Relaxed crystal structures

MgCo6P4 (P-6m2), relaxed in PBE:
{"group": "P-6m2", "cell": {"a": 6.56, "c": 3.364}, "sites": [["Mg", "1a", 0, 0, 0], ["Co", "3j", 0.535, 0.465, 0], ["Co", "3k", 0.1991, 0.8009, 0.5], ["P", "1c", "1/3", "2/3", 0], ["P", "3k", 0.8131, 0.1869, 0.5]]}

Mg2Ir5B2P (P4/mbm), relaxed in PBE:
{"group": "P4/mbm", "cell": {"a": 9.36, "c": 2.937}, "sites": [["Mg", "4g", 0.3255, 0.8255, 0], ["P", "2a", 0, 0, 0], ["Ir", "2c", 0, 0.5, 0.5], ["Ir", "8j", 0.2097, 0.0724, 0.5], ["B", "4g", 0.1263, 0.6263, 0]]}

MgAlB4 (P6/mmm), relaxed in PBE:
{"group": "P6/mmm", "cell": {"a": 3.04, "c": 6.748}, "sites": [["Mg", "1a", 0, 0, 0], ["Al", "1b", 0, 0, 0.5], ["B", "4h", "1/3", "2/3", 0.266]]}

MgTa2B6 (P6/mmm), relaxed in PBE:
{"group": "P6/mmm", "cell": {"a": 3.059, "c": 10.421}, "sites": [["Mg", "1a", 0, 0, 0], ["Ta", "2e", 0, 0, 0.339], ["B", "4h", "1/3", "2/3", 0.1732], ["B", "2d", "1/3", "2/3", 0.5]]}

Ta2AlB6 (P6/mmm), relaxed in PBE:
{"group": "P6/mmm", "cell": {"a": 3.03, "c": 10.257}, "sites": [["Al", "1a", 0, 0, 0], ["Ta", "2e", 0, 0, 0.3358], ["B", "4h", "1/3", "2/3", 0.1605], ["B", "2d", "1/3", "2/3", 0.5]]}

MgTa2B6 (P6/mmm), relaxed in PBE:
{"group": "P6/mmm", "cell": {"a": 5.329, "c": 3.356}, "sites": [["Mg", "1a", 0, 0, 0], ["Ta", "2c", "1/3", "2/3", 0], ["B", "6k", 0.3323, 0, 0.5]]}

MgTiVB6 (P-6m2), relaxed in PBE:
{"group": "P-6m2", "cell": {"a": 5.245, "c": 3.22}, "sites": [["Mg", "1a", 0, 0, 0], ["Ti", "1c", "1/3", "2/3", 0], ["V", "1e", "2/3", "1/3", 0], ["B", "6m", 0.3373, 0.0025, 0.5]]}

MgV2B6 (P6/mmm), relaxed in PBE:
{"group": "P6/mmm", "cell": {"a": 2.995, "c": 9.766}, "sites": [["Mg", "1a", 0, 0, 0], ["V", "2e", 0, 0, 0.3469], ["B", "4h", "1/3", "2/3", 0.1866], ["B", "2d", "1/3", "2/3", 0.5]]}

MgTa2B6 (R-3m), relaxed in PBE:
{"group": "R-3m", "cell": {"a": 5.321, "c": 10.087}, "sites": [["Mg", "3a", 0, 0, 0], ["Ta", "6c", 0, 0, 0.3346], ["B", "18g", 0.3341, 0, 0.5]]}

MgTaB4 (P6/mmm), relaxed in PBE:
{"group": "P6/mmm", "cell": {"a": 3.047, "c": 7.055}, "sites": [["Mg", "1a", 0, 0, 0], ["Ta", "1b", 0, 0, 0.5], ["B", "4h", "1/3", "2/3", 0.2578]]}

MgTiWB6 (R3m), relaxed in PBE:
{"group": "R3m", "cell": {"a": 5.262, "c": 9.832}, "sites": [["Mg", "3a", 0, 0, 0], ["Ti", "3a", 0, 0, 0.3342], ["W", "3a", 0, 0, 0.6653], ["B", "18c", 0.3333, 0.0007, 0.4995]]}
